Relaxed crystal structures

CuRhO2 (R-3m), relaxed in r2SCAN+rVV10:
{"group": "R-3m", "cell": {"a": 3.07, "c": 17.021}, "sites": [["Cu", "3a", 0, 0, 0], ["Rh", "3b", 0, 0, 0.5], ["O", "6c", 0, 0, 0.107]]}

CuScS2 (R-3m), relaxed in r2SCAN+rVV10:
{"group": "R-3m", "cell": {"a": 3.766, "c": 20.959}, "sites": [["Cu", "3a", 0, 0, 0], ["Sc", "3b", 0, 0, 0.5], ["S", "6c", 0, 0, 0.1009]]}

CuScS2 (R-3m), relaxed in r2SCAN+rVV10:
{"group": "R-3m", "cell": {"a": 3.679, "c": 17.195}, "sites": [["Cu", "3a", 0, 0, 0], ["Sc", "3b", 0, 0, 0.5], ["S", "6c", 0, 0, 0.2518]]}

CuBO2 (R-3m), relaxed in r2SCAN+rVV10:
{"group": "R-3m", "cell": {"a": 2.504, "c": 16.493}, "sites": [["Cu", "3a", 0, 0, 0], ["B", "3b", 0, 0, 0.5], ["O", "6c", 0, 0, 0.1139]]}

LuCuS2 (R-3m), relaxed in r2SCAN+rVV10:
{"group": "R-3m", "cell": {"a": 3.799, "c": 17.254}, "sites": [["Cu", "3a", 0, 0, 0], ["Lu", "3b", 0, 0, 0.5], ["S", "6c", 0, 0, 0.2542]]}

CuPaN2 (R-3m), relaxed in r2SCAN+rVV10:
{"group": "R-3m", "cell": {"a": 3.639, "c": 16.531}, "sites": [["Cu", "3a", 0, 0, 0], ["Pa", "3b", 0, 0, 0.5], ["N", "6c", 0, 0, 0.1102]]}
